Relaxed structures from a DFT study of Be on Ga's site at the perfect screw dislocation in GaP (F-43m)

They can include metastable forms and reference structures, such as a clean host or a free molecule. Learned potentials proposed many of the starting structures, and made any amorphous part.

The defect in the dipole's cell (BeGa287P288, charge -1), relaxed in r2SCAN:
576
Lattice="20.4179 -18.8984 1.9269 19.8643 18.8984 -1.9277 0 0 15.4207" pbc="T T T"
Ga 28.944 9.829 -0.936
P 13.308 8.988 -0.713
P 26.706 9.086 -0.725
Ga 13.305 6.629 -0.643
Ga 15.533 9.789 -0.571
Ga 24.451 13.032 -0.574
P 17.796 5.888 -0.479
P 24.484 5.939 -0.538
Ga 20.02 6.695 -0.464
P 20.008 9.057 -0.507
Ga 22.234 9.863 -0.545
P 15.531 12.149 -0.539
P 22.223 12.226 -0.488
Ga 17.75 12.958 -0.454
Ga 17.828 3.53 -0.337
P 17.729 15.317 -0.314
Ga 19.94 16.137 -0.286
P 13.641 -0.485 0.048
Ga 15.793 0.366 -0.038
Ga 39.147 0.386 0.023
P 19.869 18.492 -0.03
Ga 5.562 0.46 0.098
P 24.712 -3.505 0.379
Ga 13.576 -2.843 0.37
P 5.473 2.808 0.371
Ga 34.57 3.461 0.41
Ga 26.936 -2.666 0.471
Ga 28.965 0.5 0.481
P 32.358 2.621 0.572
Ga 7.698 3.559 0.61
Ga 11.348 -6.056 0.744
P 11.393 -3.736 0.663
P 7.699 5.93 0.713
P 29.219 -6.667 0.814
Ga 30.074 6.671 0.871
P 30.08 9.04 0.945
Ga 9.931 6.677 1.03
P 9.937 9.043 0.951
P 9.088 -6.705 1.073
Ga 31.435 -5.883 1.155
P 31.408 -3.491 1.247
Ga 27.849 3.628 1.248
P 27.829 5.972 1.175
Ga 12.176 9.792 1.166
Ga 25.591 9.878 1.24
P 12.237 2.68 1.298
P 14.438 5.859 1.328
P 25.59 12.247 1.308
Ga 16.665 6.657 1.426
Ga 23.368 6.723 1.397
P 16.656 9.019 1.374
P 23.36 9.087 1.367
Ga 18.881 9.824 1.422
Ga 14.401 12.938 1.373
P 4.554 -3.501 1.519
Ga 33.654 -2.8 1.522
Ga 6.766 -2.663 1.452
P 10.303 -0.552 1.504
P 25.627 2.795 1.526
Ga 14.454 3.496 1.473
P 21.143 5.917 1.472
P 18.87 12.185 1.468
Ga 21.091 12.994 1.464
P 18.95 2.741 1.626
Ga 21.168 3.555 1.611
P 21.058 15.352 1.615
P 33.509 -0.452 1.825
Ga 12.441 0.355 1.848
P 23.437 -0.373 1.929
Ga 2.195 0.421 1.926
Ga 19.034 0.387 1.903
Ga 25.636 0.425 1.866
Ga 35.752 0.357 1.926
P 16.826 -0.434 1.953
P 6.685 -0.324 2.005
P 19.221 -16.156 2.202
Ga 21.434 -15.337 2.218
P 21.341 -3.544 2.205
Ga 16.887 -2.791 2.192
Ga 23.558 -2.719 2.245
P 14.673 -3.606 2.317
P 35.722 2.705 2.291
Ga 4.358 3.588 2.311
P 21.413 -12.976 2.352
Ga 16.928 -12.254 2.396
Ga 23.635 -12.169 2.425
P 16.928 -9.888 2.447
Ga 19.153 -9.078 2.399
P 19.146 -6.715 2.351
Ga 14.681 -5.966 2.445
Ga 21.369 -5.901 2.356
P 14.703 -13.064 2.491
P 23.635 -9.806 2.453
P 25.865 -6.633 2.511
P 28.122 -3.471 2.524
Ga 10.196 -2.802 2.501
Ga 25.86 -8.994 2.582
P 8.824 2.887 2.624
Ga 31.167 3.444 2.63
Ga 12.453 -9.115 2.655
P 12.459 -6.757 2.669
Ga 28.103 -5.84 2.685
P 31.205 5.832 2.725
Ga 8.743 0.566 2.897
Ga 28.949 9.848 2.92
P 11.078 5.874 3.024
P 32.597 -6.75 3.075
Ga 7.963 -5.866 3.06
P 28.946 2.726 3.102
Ga 11.077 3.502 3.122
Ga 26.715 6.727 3.142
P 13.297 9.021 3.144
P 26.711 9.093 3.139
P 7.986 -3.487 3.22
Ga 30.318 -2.73 3.234
Be 28.823 0.599 3.162
Ga 13.307 6.654 3.214
P 24.485 5.946 3.319
P 20.006 9.05 3.348
Ga 15.529 9.801 3.284
Ga 22.232 9.856 3.31
P 15.52 12.162 3.315
Ga 24.449 13.023 3.276
P 34.81 -3.603 3.426
Ga 24.509 3.583 3.441
P 17.79 5.877 3.376
Ga 20.015 6.687 3.39
P 22.223 12.218 3.365
Ga 17.743 12.966 3.402
Ga 3.406 -2.725 3.504
P 15.59 2.703 3.459
Ga 17.814 3.515 3.519
P 17.715 15.326 3.544
Ga 37.021 -2.79 3.552
P 22.289 2.776 3.557
Ga 19.928 16.143 3.574
P 3.265 -0.378 3.834
P 36.958 -0.434 3.791
P 26.911 -0.281 3.771
Ga 15.633 0.356 3.821
Ga 22.348 0.42 3.825
Ga 39.162 0.387 3.845
P 19.844 18.498 3.837
P 13.384 -0.458 3.921
P 20.153 -0.406 3.852
Ga 32.529 0.347 3.894
Ga 5.445 0.428 3.919
P 22.562 -16.122 4.122
P 18.009 -3.582 4.132
Ga 20.223 -2.761 4.105
Ga 18.079 -15.383 4.159
P 24.707 -3.487 4.23
Ga 13.525 -2.809 4.224
P 30.359 -0.483 4.213
P 5.485 2.799 4.228
P 18.062 -13.019 4.302
Ga 20.285 -12.206 4.287
P 20.281 -9.843 4.328
P 22.503 -6.668 4.308
Ga 18.028 -5.942 4.273
Ga 26.918 -2.618 4.293
Ga 34.58 3.49 4.28
P 24.758 -12.951 4.358
Ga 15.805 -9.116 4.391
Ga 22.507 -9.031 4.365
P 15.807 -6.754 4.357
Ga 24.731 -5.849 4.394
Ga 13.571 -12.288 4.463
Ga 26.982 -12.161 4.529
P 13.583 -9.924 4.532
P 26.983 -9.804 4.533
P 11.278 -3.51 4.499
P 32.369 2.678 4.454
Ga 7.688 3.675 4.506
Ga 11.298 -5.907 4.592
P 7.683 6.006 4.581
P 29.227 -6.691 4.67
Ga 30.069 6.657 4.71
Ga 29.219 -9.05 4.753
P 30.077 9.029 4.79
P 9.939 9.053 4.808
P 9.08 -6.678 4.934
Ga 9.936 6.69 4.884
Ga 31.485 -6.029 4.994
P 27.842 5.906 5.026
P 31.525 -3.71 5.06
Ga 27.86 3.523 5.086
Ga 12.176 9.8 5.052
Ga 25.581 9.883 5.092
P 12.225 2.633 5.182
P 14.432 5.842 5.18
P 16.655 9.015 5.224
P 23.355 9.083 5.223
P 25.575 12.243 5.167
Ga 14.401 12.934 5.243
Ga 6.785 -2.7 5.28
Ga 14.447 3.472 5.337
P 21.138 5.918 5.327
Ga 16.66 6.651 5.28
Ga 23.363 6.72 5.252
Ga 18.881 9.823 5.274
P 18.873 12.186 5.318
Ga 21.096 12.997 5.315
P 4.561 -3.515 5.367
Ga 33.708 -2.837 5.371
P 25.621 2.803 5.378
Ga 8.716 0.523 5.515
P 18.949 2.741 5.478
Ga 21.166 3.557 5.461
P 21.069 15.359 5.462
Ga 25.714 0.45 5.639
P 33.763 -0.484 5.684
P 16.821 -0.441 5.749
Ga 19.019 0.385 5.728
P 6.577 -0.373 5.793
P 23.49 -0.364 5.77
Ga 2.187 0.421 5.811
Ga 35.915 0.361 5.779
Ga 12.354 0.319 5.917
Ga 16.878 -2.795 6.032
P 19.221 -16.158 6.05
Ga 21.435 -15.342 6.067
P 14.666 -3.614 6.14
P 21.348 -3.538 6.067
Ga 23.565 -2.711 6.103
P 35.75 2.703 6.138
P 21.414 -12.981 6.204
P 19.15 -6.71 6.211
Ga 21.374 -5.898 6.214
Ga 4.355 3.587 6.151
Ga 16.933 -12.243 6.253
Ga 23.636 -12.172 6.279
P 16.932 -9.88 6.307
P 23.631 -9.812 6.307
Ga 19.156 -9.072 6.256
Ga 14.678 -5.974 6.285
P 28.089 -3.506 6.347
P 14.71 -13.045 6.356
Ga 25.86 -9.017 6.432
P 25.854 -6.656 6.36
P 8.82 2.763 6.413
Ga 12.449 -9.121 6.474
P 12.45 -6.758 6.464
Ga 28.085 -5.865 6.527
P 30.419 -0.563 6.528
Ga 31.172 3.494 6.504
Ga 10.196 -2.895 6.568
P 31.201 5.867 6.585
Ga 28.944 9.83 6.771
Ga 7.944 -5.878 6.928
Ga 30.338 -2.882 6.877
P 10.29 -0.569 6.91
P 11.064 5.869 6.874
P 32.591 -6.74 6.985
P 28.952 2.761 7.033
Ga 11.039 3.502 6.952
Ga 26.708 6.73 6.965
P 13.307 8.989 6.995
P 26.706 9.088 6.98
P 7.947 -3.513 7.106
Ga 13.305 6.63 7.066
Ga 15.533 9.789 7.139
Ga 24.451 13.032 7.137
P 17.797 5.888 7.232
P 24.484 5.94 7.171
Ga 20.021 6.695 7.247
P 20.008 9.057 7.204
Ga 22.234 9.862 7.165
P 15.53 12.149 7.17
P 22.223 12.226 7.223
P 34.805 -3.608 7.312
P 15.615 2.71 7.321
Ga 24.507 3.577 7.307
Ga 17.75 12.958 7.256
Ga 37.015 -2.793 7.423
Ga 3.42 -2.717 7.353
P 22.284 2.776 7.409
Ga 17.828 3.53 7.375
P 17.729 15.317 7.396
Ga 19.94 16.137 7.424
Ga 32.477 0.312 7.53
P 3.345 -0.366 7.694
P 20.126 -0.401 7.696
P 26.714 -0.371 7.671
P 36.954 -0.44 7.704
Ga 15.794 0.367 7.674
Ga 22.339 0.419 7.653
Ga 39.149 0.386 7.73
P 19.868 18.492 7.679
P 13.642 -0.485 7.759
Ga 5.562 0.46 7.808
Ga 28.858 0.52 7.939
P 22.556 -16.12 7.98
Ga 18.094 -15.373 8.014
P 17.994 -3.574 7.985
Ga 20.21 -2.756 7.956
Ga 20.29 -12.205 8.14
Ga 18.02 -5.935 8.127
P 24.705 -3.512 8.088
Ga 13.576 -2.843 8.081
P 5.473 2.807 8.082
Ga 34.578 3.464 8.119
P 18.069 -13.014 8.155
P 24.759 -12.95 8.216
P 20.283 -9.845 8.182
Ga 15.8 -9.105 8.247
Ga 22.507 -9.036 8.22
P 15.796 -6.741 8.214
P 22.5 -6.677 8.164
Ga 24.727 -5.869 8.25
Ga 26.932 -2.693 8.177
Ga 13.57 -12.258 8.321
P 32.36 2.627 8.276
Ga 7.698 3.558 8.32
Ga 26.979 -12.143 8.413
P 13.569 -9.887 8.388
P 26.984 -9.788 8.402
P 11.394 -3.736 8.373
P 7.699 5.929 8.423
P 29.221 -6.672 8.523
Ga 11.348 -6.056 8.453
Ga 29.226 -9.039 8.612
Ga 30.078 6.679 8.577
Ga 9.931 6.676 8.74
P 9.937 9.042 8.662
P 30.081 9.045 8.653
P 9.088 -6.705 8.782
Ga 31.44 -5.897 8.861
P 31.421 -3.508 8.946
Ga 27.837 3.665 8.949
P 27.826 5.998 8.877
Ga 12.177 9.79 8.877
Ga 25.592 9.877 8.948
P 12.237 2.681 9.008
P 14.437 5.86 9.039
P 25.591 12.246 9.018
Ga 16.665 6.658 9.136
Ga 23.37 6.722 9.107
P 16.656 9.02 9.085
P 23.36 9.086 9.077
Ga 18.881 9.825 9.132
Ga 14.402 12.936 9.084
P 4.554 -3.501 9.229
Ga 33.664 -2.804 9.229
Ga 6.766 -2.663 9.162
P 10.303 -0.552 9.215
P 25.63 2.796 9.235
Ga 14.454 3.497 9.184
P 21.144 5.917 9.183
P 18.869 12.185 9.179
Ga 21.09 12.994 9.174
P 18.953 2.742 9.338
Ga 21.171 3.555 9.323
P 21.057 15.353 9.326
P 33.522 -0.455 9.527
P 23.412 -0.378 9.632
Ga 2.194 0.421 9.636
Ga 12.442 0.355 9.559
Ga 19.036 0.388 9.617
Ga 25.597 0.424 9.554
Ga 35.765 0.357 9.632
P 16.827 -0.433 9.665
P 6.685 -0.324 9.716
P 19.221 -16.157 9.911
Ga 21.435 -15.337 9.928
P 21.338 -3.546 9.916
Ga 16.888 -2.79 9.903
P 14.674 -3.604 10.027
Ga 23.555 -2.725 9.955
P 35.724 2.705 10
Ga 4.358 3.588 10.021
P 21.413 -12.977 10.062
Ga 16.93 -12.253 10.105
Ga 23.635 -12.17 10.135
Ga 19.153 -9.078 10.109
P 19.145 -6.716 10.061
Ga 21.368 -5.904 10.066
P 14.705 -13.061 10.2
P 16.928 -9.887 10.157
P 23.634 -9.807 10.163
P 25.864 -6.637 10.221
Ga 14.682 -5.964 10.155
P 28.128 -3.48 10.235
Ga 10.197 -2.802 10.211
Ga 25.86 -8.997 10.293
P 8.824 2.887 10.334
Ga 31.216 3.487 10.339
Ga 12.455 -9.112 10.364
P 12.46 -6.754 10.379
Ga 28.105 -5.852 10.396
P 31.219 5.861 10.436
Ga 28.898 0.556 10.545
Ga 8.743 0.565 10.607
Ga 28.95 9.85 10.631
P 11.077 5.874 10.735
P 32.597 -6.753 10.787
Ga 7.964 -5.866 10.77
P 28.966 2.878 10.834
Ga 11.077 3.502 10.833
P 7.987 -3.487 10.93
Ga 30.344 -2.789 10.941
Ga 13.306 6.655 10.926
Ga 26.714 6.732 10.858
P 13.296 9.021 10.856
P 26.712 9.095 10.851
P 24.487 5.945 11.03
Ga 15.528 9.802 10.995
Ga 22.232 9.856 11.02
P 15.519 12.163 11.027
Ga 24.449 13.022 10.986
P 34.81 -3.605 11.137
P 17.79 5.878 11.086
Ga 20.016 6.687 11.101
P 20.006 9.05 11.058
P 22.223 12.218 11.075
Ga 17.742 12.966 11.113
Ga 3.406 -2.725 11.215
P 15.59 2.703 11.17
Ga 17.815 3.516 11.23
Ga 24.515 3.582 11.157
Ga 37.022 -2.791 11.263
P 22.295 2.776 11.269
P 17.713 15.327 11.256
Ga 19.927 16.143 11.285
P 3.263 -0.378 11.545
P 36.959 -0.434 11.502
P 26.839 -0.318 11.467
Ga 15.635 0.357 11.533
Ga 22.357 0.42 11.547
P 19.842 18.498 11.549
P 13.386 -0.458 11.632
P 20.159 -0.404 11.567
Ga 32.577 0.349 11.605
Ga 5.444 0.428 11.63
Ga 39.162 0.386 11.555
P 22.562 -16.122 11.832
P 18.011 -3.58 11.843
Ga 20.225 -2.759 11.817
Ga 18.081 -15.382 11.869
P 24.7 -3.495 11.941
Ga 13.525 -2.809 11.935
P 30.446 -0.562 11.929
P 5.484 2.799 11.938
P 18.062 -13.019 12.012
Ga 20.285 -12.207 11.998
P 20.28 -9.844 12.038
P 22.5 -6.671 12.018
Ga 18.03 -5.939 11.984
Ga 26.918 -2.656 12.012
Ga 34.584 3.488 11.993
P 24.757 -12.952 12.068
Ga 15.811 -9.11 12.101
Ga 22.506 -9.033 12.075
P 15.81 -6.749 12.068
Ga 24.727 -5.857 12.106
Ga 13.585 -12.273 12.173
Ga 26.982 -12.162 12.239
P 13.589 -9.913 12.242
P 26.982 -9.805 12.244
P 11.279 -3.509 12.21
P 32.373 2.674 12.169
Ga 7.688 3.675 12.216
Ga 11.299 -5.906 12.303
P 7.682 6.006 12.292
P 29.227 -6.694 12.384
Ga 30.073 6.664 12.43
Ga 29.219 -9.052 12.465
P 30.079 9.034 12.502
P 9.939 9.053 12.521
P 9.08 -6.677 12.644
Ga 9.935 6.69 12.595
Ga 31.488 -6.042 12.712
P 27.843 5.918 12.745
P 31.529 -3.728 12.789
Ga 12.175 9.799 12.767
Ga 25.582 9.881 12.806
P 12.225 2.633 12.893
Ga 27.861 3.541 12.867
P 14.432 5.842 12.891
P 16.655 9.015 12.935
P 23.355 9.082 12.934
P 25.575 12.242 12.879
Ga 6.785 -2.7 12.99
Ga 14.447 3.472 13.047
P 21.139 5.917 13.037
Ga 16.66 6.651 12.99
Ga 23.364 6.719 12.965
Ga 18.881 9.823 12.984
P 18.873 12.186 13.029
Ga 14.4 12.935 12.956
Ga 21.096 12.997 13.025
P 4.561 -3.516 13.077
Ga 33.71 -2.838 13.084
P 25.626 2.804 13.096
Ga 8.715 0.523 13.226
P 18.95 2.741 13.188
Ga 21.168 3.557 13.173
P 21.068 15.359 13.173
P 33.77 -0.488 13.412
Ga 19.025 0.385 13.442
Ga 25.751 0.457 13.404
P 6.577 -0.373 13.503
P 16.825 -0.44 13.461
P 23.515 -0.36 13.489
Ga 2.186 0.421 13.522
Ga 35.919 0.359 13.495
Ga 12.353 0.319 13.627
Ga 16.88 -2.794 13.743
P 19.221 -16.158 13.761
Ga 21.434 -15.342 13.778
P 21.352 -3.535 13.778
Ga 23.571 -2.709 13.82
P 21.414 -12.981 13.915
P 19.152 -6.709 13.922
Ga 21.376 -5.896 13.925
P 14.667 -3.612 13.851
P 35.751 2.702 13.852
Ga 4.355 3.588 13.861
Ga 16.935 -12.243 13.965
Ga 23.636 -12.172 13.99
P 16.933 -9.879 14.018
P 23.631 -9.812 14.018
Ga 19.157 -9.071 13.967
Ga 14.68 -5.972 13.996
P 14.713 -13.045 14.068
Ga 25.859 -9.016 14.143
P 25.854 -6.655 14.071
P 28.09 -3.501 14.064
P 8.819 2.763 14.124
Ga 12.451 -9.118 14.186
P 12.452 -6.755 14.175
Ga 28.085 -5.86 14.239
Ga 31.158 3.493 14.234
Ga 10.196 -2.895 14.279
P 30.388 -0.537 14.26
P 31.205 5.866 14.299
Ga 7.944 -5.878 14.639
Ga 30.343 -2.855 14.592
P 10.29 -0.57 14.621
P 11.064 5.868 14.585
P 32.59 -6.742 14.705
Ga 11.038 3.502 14.662
Ga 26.711 6.727 14.69
P 7.947 -3.514 14.817
P 28.967 2.717 14.758
P 34.802 -3.608 15.027
P 15.615 2.71 15.03
Ga 24.505 3.576 15.026
Ga 37.012 -2.793 15.136
Ga 3.42 -2.717 15.063
P 22.284 2.774 15.12
Ga 32.45 0.305 15.248
P 3.345 -0.366 15.404
P 20.137 -0.4 15.409
P 36.953 -0.44 15.421
P 26.785 -0.34 15.419
Ga 22.355 0.417 15.372
P 22.555 -16.12 15.691
Ga 18.094 -15.373 15.725
P 17.996 -3.573 15.696
Ga 20.213 -2.755 15.668
Ga 18.021 -5.934 15.838
P 18.07 -13.014 15.867
P 24.759 -12.949 15.927
Ga 20.29 -12.205 15.851
P 20.284 -9.844 15.893
Ga 22.508 -9.034 15.931
P 15.797 -6.74 15.924
P 22.502 -6.674 15.874
Ga 13.572 -12.258 16.033
Ga 15.801 -9.105 15.958
Ga 24.729 -5.862 15.96
Ga 26.979 -12.142 16.124
P 13.571 -9.887 16.099
P 26.984 -9.786 16.112
Ga 29.225 -9.035 16.323
